Relaxed crystal structures

Y3SbO7 (Cmcm), relaxed in r2SCAN:
{"group": "Cmcm", "cell": {"a": 7.422, "b": 10.495, "c": 7.462}, "sites": [["Y", "4a", 0, 0, 0], ["Y", "8g", 0.2343, 0.2656, 0.25], ["Sb", "4b", 0, 0.5, 0], ["O", "4c", 0, 0.1376, 0.25], ["O", "4c", 0, 0.4322, 0.25], ["O", "4c", 0, 0.8703, 0.25], ["O", "16h", 0.1959, 0.3755, 0.5299]]}

La3BiO7 (Cmcm), relaxed in r2SCAN:
{"group": "Cmcm", "cell": {"a": 7.856, "b": 11.203, "c": 7.996}, "sites": [["La", "4a", 0, 0, 0], ["La", "8g", 0.2358, 0.2642, 0.25], ["Bi", "4b", 0, 0.5, 0], ["O", "4c", 0, 0.1349, 0.25], ["O", "4c", 0, 0.4314, 0.25], ["O", "4c", 0, 0.8718, 0.25], ["O", "16h", 0.198, 0.3763, 0.5275]]}

Dy3TaO7 (C2221), relaxed in r2SCAN:
{"group": "C222_1", "cell": {"a": 7.511, "b": 10.474, "c": 7.414}, "sites": [["Dy", "4a", 0.0349, 0, 0], ["Dy", "8c", 0.2322, 0.2681, 0.7589], ["Ta", "4a", 0.5019, 0, 0], ["O", "4b", 0, 0.1292, 0.25], ["O", "4b", 0, 0.5685, 0.25], ["O", "4b", 0, 0.861, 0.25], ["O", "8c", 0.1791, 0.3714, 0.0441], ["O", "8c", 0.2054, 0.3773, 0.4759]]}

Tb3NbO7 (Cmcm), relaxed in r2SCAN:
{"group": "Cmcm", "cell": {"a": 10.588, "b": 7.307, "c": 7.482}, "sites": [["Tb", "4a", 0, 0, 0], ["Tb", "8g", 0.2276, 0.2913, 0.25], ["Nb", "4b", 0, 0.5, 0], ["O", "4c", 0, 0.4191, 0.25], ["O", "8g", 0.132, 0.0222, 0.25], ["O", "16h", 0.1289, 0.308, 0.5367]]}

Nd3SbO7 (Cmcm), relaxed in r2SCAN:
{"group": "Cmcm", "cell": {"a": 10.939, "b": 7.546, "c": 7.664}, "sites": [["Nd", "4a", 0, 0, 0], ["Nd", "8g", 0.2267, 0.2939, 0.25], ["Sb", "4b", 0, 0.5, 0], ["O", "4c", 0, 0.4206, 0.25], ["O", "8g", 0.1317, 0.0212, 0.25], ["O", "16h", 0.1258, 0.3144, 0.5345]]}

La3NbO7 (Cmcm), relaxed in r2SCAN:
{"group": "Cmcm", "cell": {"a": 11.195, "b": 7.56, "c": 7.785}, "sites": [["La", "4a", 0, 0, 0], ["La", "8g", 0.2258, 0.3004, 0.25], ["Nb", "4b", 0, 0.5, 0], ["O", "4c", 0, 0.4352, 0.25], ["O", "8g", 0.13, 0.0254, 0.25], ["O", "16h", 0.1244, 0.3148, 0.5339]]}

Tl3SbO7 (Cmcm), relaxed in r2SCAN:
{"group": "Cmcm", "cell": {"a": 7.396, "b": 10.563, "c": 7.477}, "sites": [["Tl", "4a", 0, 0, 0], ["Tl", "8g", 0.2393, 0.2635, 0.25], ["Sb", "4b", 0, 0.5, 0], ["O", "4c", 0, 0.1398, 0.25], ["O", "4c", 0, 0.4477, 0.25], ["O", "4c", 0, 0.874, 0.25], ["O", "16h", 0.1965, 0.3737, 0.523]]}

Tl3WO7 (Cmcm), relaxed in r2SCAN:
{"group": "Cmcm", "cell": {"a": 10.708, "b": 7.563, "c": 7.536}, "sites": [["Tl", "4c", 0, 0.4746, 0.25], ["Tl", "8d", 0.25, 0.25, 0], ["W", "4c", 0, 0.9959, 0.25], ["O", "4a", 0, 0, 0], ["O", "8e", 0.3584, 0, 0], ["O", "8g", 0.1237, 0.1892, 0.25], ["O", "8g", 0.1289, 0.8288, 0.25]]}

Dy3MoO7 (C2221), relaxed in r2SCAN:
{"group": "C222_1", "cell": {"a": 7.455, "b": 10.419, "c": 7.385}, "sites": [["Dy", "4a", 0.0303, 0, 0], ["Dy", "8c", 0.2315, 0.2683, 0.7561], ["Mo", "4a", 0.502, 0, 0], ["O", "4b", 0, 0.1309, 0.25], ["O", "4b", 0, 0.5737, 0.25], ["O", "4b", 0, 0.8634, 0.25], ["O", "8c", 0.1845, 0.3746, 0.0376], ["O", "8c", 0.2038, 0.3783, 0.4746]]}

Sm3WO7 (C2221), relaxed in r2SCAN:
{"group": "C222_1", "cell": {"a": 7.609, "b": 10.673, "c": 7.563}, "sites": [["Sm", "4a", 0.0262, 0, 0], ["Sm", "8c", 0.2324, 0.2679, 0.7554], ["W", "4a", 0.5009, 0, 0], ["O", "4b", 0, 0.1306, 0.25], ["O", "4b", 0, 0.5657, 0.25], ["O", "4b", 0, 0.8646, 0.25], ["O", "8c", 0.1817, 0.3759, 0.0341], ["O", "8c", 0.1995, 0.3796, 0.4763]]}

Tb3NbO7 (C2221), relaxed in r2SCAN:
{"group": "C222_1", "cell": {"a": 7.554, "b": 10.522, "c": 7.448}, "sites": [["Tb", "4a", 0.0369, 0, 0], ["Tb", "8c", 0.2318, 0.2689, 0.7599], ["Nb", "4a", 0.5024, 0, 0], ["O", "4b", 0, 0.1293, 0.25], ["O", "4b", 0, 0.569, 0.25], ["O", "4b", 0, 0.8613, 0.25], ["O", "8c", 0.1768, 0.3722, 0.0454], ["O", "8c", 0.2055, 0.3773, 0.4774]]}
